Relaxed structures: CN

The amount of Se in CN was varied, by putting it in place of one C atom in cells of 64, 32 and 16 atoms. In each cell the atoms and the lattice relaxed.

CN (Pnnm), relaxed in r2SCAN+D4 (our DFT code):
{"group": "Pnnm", "cell": {"a": 3.926, "b": 5.278, "c": 2.361}, "sites": [["C", "4g", 0.0496, 0.1458, 0], ["N", "4g", 0.2434, 0.1913, 0.5]]}

CN (Pnnm), relaxed in PBE0 (our DFT code):
{"group": "Pnnm", "cell": {"a": 3.912, "b": 5.26, "c": 2.357}, "sites": [["C", "4g", 0.0477, 0.1462, 0], ["N", "4g", 0.2416, 0.1928, 0.5]]}

Se substituting for C in CN (Pnnm), 6.25% Se, relaxed in HSE06 (our DFT code):
32
Lattice="-3.9195 0.085 4.7631 3.9195 -0.085 4.7631 -4.0344 5.7218 0" pbc="T T T"
C -1.836 2.177 1.221
C -2.215 3.682 1.244
C 0.175 0.844 2.44
N -1.024 1.807 2.391
N -2.974 4.034 2.412
C -4.186 4.882 2.404
N -2.974 1.157 3.468
N 0.933 1.119 3.604
C -1.821 2.042 3.561
C -2.237 3.671 3.575
N -0.957 4.373 3.564
N -4.963 4.662 3.577
Se -4.106 0.721 4.763
C 0.168 0.855 4.763
N -1.085 1.74 4.763
N -5.021 2.384 4.763
N 0.98 3.63 4.763
N -2.958 4.025 4.763
C -0.166 4.386 4.763
C -4.2 4.91 4.763
N 0.933 1.119 5.922
N -4.963 4.662 5.949
C -1.821 2.042 5.965
C -2.237 3.671 5.951
N -0.957 4.373 5.962
N -2.974 1.157 6.059
C 0.175 0.844 7.086
N -1.024 1.807 7.135
N -2.974 4.034 7.114
C -4.186 4.882 7.123
C -1.836 2.177 8.305
C -2.215 3.682 8.282

Se substituting for C in CN (Pnnm), 6.25% Se, relaxed in PBEsol (our DFT code):
32
Lattice="-3.9372 0.086 4.7698 3.9372 -0.086 4.7698 -4.0533 5.7579 0" pbc="T T T"
C -1.84 2.195 1.223
C -2.229 3.706 1.246
C 0.187 0.853 2.443
N -1.021 1.83 2.392
N -2.995 4.054 2.414
C -4.208 4.91 2.408
N -2.969 1.153 3.47
N 0.941 1.126 3.61
C -1.825 2.053 3.565
C -2.258 3.694 3.58
N -0.97 4.406 3.571
N -4.99 4.696 3.582
Se -4.136 0.713 4.77
C 0.172 0.87 4.77
N -1.083 1.764 4.77
N -5.044 2.403 4.77
N 0.981 3.65 4.77
N -2.981 4.04 4.77
C -0.179 4.395 4.77
C -4.227 4.94 4.77
N 0.941 1.126 5.929
C -1.825 2.053 5.975
C -2.258 3.694 5.96
N -0.97 4.406 5.969
N -4.99 4.696 5.957
N -2.969 1.153 6.07
C 0.187 0.853 7.097
N -1.021 1.83 7.147
N -2.995 4.054 7.125
C -4.208 4.91 7.132
C -1.84 2.195 8.317
C -2.229 3.706 8.294

Se substituting for C in CN (Pnnm), 6.25% Se, relaxed in r2SCAN (our DFT code):
32
Lattice="-3.9433 0.0877 4.775 3.9433 -0.0877 4.775 -4.0615 5.7788 0" pbc="T T T"
C -1.84 2.21 1.222
C -2.239 3.714 1.247
C 0.191 0.852 2.448
N -1.026 1.842 2.396
N -3.002 4.064 2.419
C -4.22 4.923 2.412
N -2.979 1.159 3.473
N 0.943 1.125 3.615
C -1.827 2.063 3.569
C -2.262 3.708 3.585
N -0.971 4.419 3.573
N -5.003 4.712 3.586
Se -4.128 0.723 4.775
C 0.175 0.866 4.775
N -1.088 1.768 4.775
N -5.048 2.409 4.775
N 0.974 3.665 4.775
N -2.983 4.059 4.775
C -0.174 4.429 4.775
C -4.24 4.96 4.775
N 0.943 1.125 5.935
C -1.827 2.063 5.981
C -2.262 3.708 5.965
N -0.971 4.419 5.977
N -5.003 4.712 5.963
N -2.979 1.159 6.077
C 0.191 0.852 7.102
N -3.002 4.064 7.131
C -4.22 4.923 7.138
N -1.026 1.842 7.154
C -1.84 2.21 8.328
C -2.239 3.714 8.303

Se substituting for C in CN (Pnnm), 6.25% Se, relaxed in r2SCAN+D4 (our DFT code):
32
Lattice="-3.9348 0.0866 4.7697 3.9348 -0.0866 4.7697 -4.0516 5.7596 0" pbc="T T T"
C -1.835 2.201 1.221
C -2.234 3.703 1.246
C 0.191 0.848 2.445
N -1.02 1.835 2.394
N -2.996 4.05 2.416
C -4.211 4.909 2.409
N -2.971 1.15 3.47
N 0.944 1.119 3.611
C -1.822 2.056 3.566
C -2.257 3.695 3.581
N -0.971 4.406 3.569
N -4.994 4.7 3.583
Se -4.121 0.721 4.77
C 0.176 0.863 4.77
N -1.083 1.763 4.77
N -5.034 2.404 4.77
N 0.971 3.651 4.77
N -2.978 4.046 4.77
C -0.174 4.414 4.77
C -4.23 4.945 4.77
N 0.944 1.119 5.929
C -1.822 2.056 5.974
C -2.257 3.695 5.959
N -0.971 4.406 5.971
N -4.994 4.7 5.957
N -2.971 1.15 6.07
C 0.191 0.848 7.094
N -1.02 1.835 7.146
N -2.996 4.05 7.123
C -4.211 4.909 7.131
C -1.835 2.201 8.319
C -2.234 3.703 8.294

Se substituting for C in CN (Pnnm), 6.25% Se, relaxed in MS-PBEl (VASP):
32
Lattice="-3.953 0.086 4.803 3.953 -0.086 4.803 -4.0691 5.7786 0" pbc="T T T"
C -1.852 2.205 1.231
C -2.237 3.712 1.255
N -1.027 1.835 2.409
N -3.007 4.066 2.433
C -4.224 4.936 2.425
C 0.185 0.844 2.459
N -2.985 1.154 3.494
N 0.946 1.121 3.635
C -1.834 2.07 3.589
C -2.261 3.701 3.605
N -0.971 4.424 3.594
N -5.014 4.716 3.607
Se -4.151 0.722 4.803
C 0.171 0.859 4.803
N -1.089 1.769 4.803
N -5.059 2.421 4.803
N 0.981 3.66 4.803
N -2.988 4.057 4.803
C -0.166 4.436 4.803
C -4.242 4.965 4.803
N 0.946 1.121 5.971
C -1.834 2.07 6.016
C -2.261 3.701 6.001
N -0.971 4.424 6.011
N -5.014 4.716 5.999
N -2.985 1.154 6.112
C 0.185 0.844 7.147
N -1.027 1.835 7.197
N -3.007 4.066 7.173
C -4.224 4.936 7.181
C -1.852 2.205 8.375
C -2.237 3.712 8.351

Se substituting for C in CN (Pnnm), 6.25% Se, relaxed in PBE0 (our DFT code):
32
Lattice="-3.9184 0.0846 4.7637 3.9184 -0.0846 4.7637 -4.0327 5.7184 0" pbc="T T T"
C -1.836 2.176 1.222
C -2.214 3.68 1.244
C 0.174 0.843 2.441
N -1.024 1.805 2.392
N -2.973 4.032 2.412
C -4.185 4.879 2.404
N -2.973 1.155 3.468
N 0.933 1.119 3.605
C -1.82 2.041 3.562
C -2.236 3.668 3.575
N -0.957 4.37 3.565
N -4.961 4.659 3.578
Se -4.105 0.72 4.764
C 0.168 0.855 4.764
N -1.084 1.739 4.764
N -5.019 2.383 4.764
N 0.98 3.628 4.764
N -2.957 4.023 4.764
C -0.165 4.385 4.764
C -4.198 4.907 4.764
N 0.933 1.119 5.923
N -4.961 4.659 5.95
C -1.82 2.041 5.966
C -2.236 3.668 5.952
N -0.957 4.37 5.963
N -2.973 1.155 6.059
C 0.174 0.843 7.087
N -1.024 1.805 7.136
N -2.973 4.032 7.115
C -4.185 4.879 7.124
C -1.836 2.176 8.306
C -2.214 3.68 8.283
